Relaxed point defects in K2Pd3S4 (Fmmm)

Each is one defect in a periodic cell, named by the atoms that it adds and removes. Nearby atoms may have rearranged, and its site needn't be the most stable one. Unless it was free, the lattice is the bulk crystal's, which may come from another functional.

One S vacancy (K16Pd24S31), relaxed in r2SCAN:
71
Lattice="6.1994 10.5553 0 0 -21.1106 0 -12.3988 -10.5553 -12.9609" pbc="T T T"
Pd -9.322 -26.377 -12.922
Pd -10.835 -23.719 -12.919
Pd -7.732 -23.641 -12.896
Pd -10.806 -18.447 -12.924
Pd -9.277 -15.821 -12.922
Pd -7.764 -13.164 -12.919
Pd -10.866 -13.086 -12.896
Pd -6.199 -10.515 -12.921
Pd -7.792 -7.892 -12.924
S -9.28 -24.596 -11.368
S -9.111 -17.663 -11.435
S -9.319 -14.041 -11.368
S -6.199 -12.293 -11.385
S -6.199 -8.741 -11.376
S -9.487 -7.108 -11.435
S -6.199 -1.48 -11.39
K -6.199 -15.873 -10.955
K -9.308 -21.066 -10.931
K -9.29 -10.511 -10.931
K -6.199 -5.225 -10.926
K -6.199 -21.182 -8.452
K -3.109 -15.885 -8.548
K -6.199 -10.564 -8.517
K -3.09 -5.329 -8.548
S -6.199 -17.677 -8.052
S -6.199 -24.608 -8.032
S -3.079 -19.374 -8.022
S -6.199 -14.115 -8.039
S -3.116 -12.336 -8.022
S -3.12 -8.819 -8.022
S -6.199 -7.035 -8.025
S -3.084 -1.78 -8.022
Pd -6.199 -26.378 -6.482
Pd -4.644 -18.514 -6.482
Pd -6.199 -15.891 -6.504
Pd -4.655 -13.237 -6.485
Pd -1.558 -13.2 -6.478
Pd -3.123 -10.578 -6.468
Pd -1.555 -7.959 -6.482
Pd -4.656 -7.919 -6.473
Pd -1.544 -2.682 -6.485
Pd -4.641 -2.644 -6.478
Pd -3.076 -0.022 -6.468
Pd -1.543 2.636 -6.473
S -3.088 -19.358 -4.923
S 0 -14.059 -4.929
S -3.119 -12.35 -4.923
S -3.112 -8.803 -4.923
S 0 -7.088 -4.94
S 0 -3.584 -4.946
S -3.081 -1.795 -4.923
S 0 3.532 -4.931
K 0 -0.063 -4.473
K -3.111 -15.842 -4.447
K 0 -10.563 -4.419
K -3.089 -5.286 -4.447
K 0 -15.719 -2.032
K 3.071 -10.546 -2.031
K 0 -5.257 -2.012
K 3.128 0.01 -2.031
S 0 -19.314 -1.701
S 3.045 -6.97 -1.558
S 3.154 3.585 -1.558
S 3.151 -14.03 -1.475
S 0 -12.291 -1.507
S 0 -8.73 -1.486
S 3.048 -3.474 -1.475
S 0 -1.73 -1.518
Pd 4.739 -7.907 -0.204
Pd 1.46 2.648 -0.204
Pd 0 -20.938 -0.135
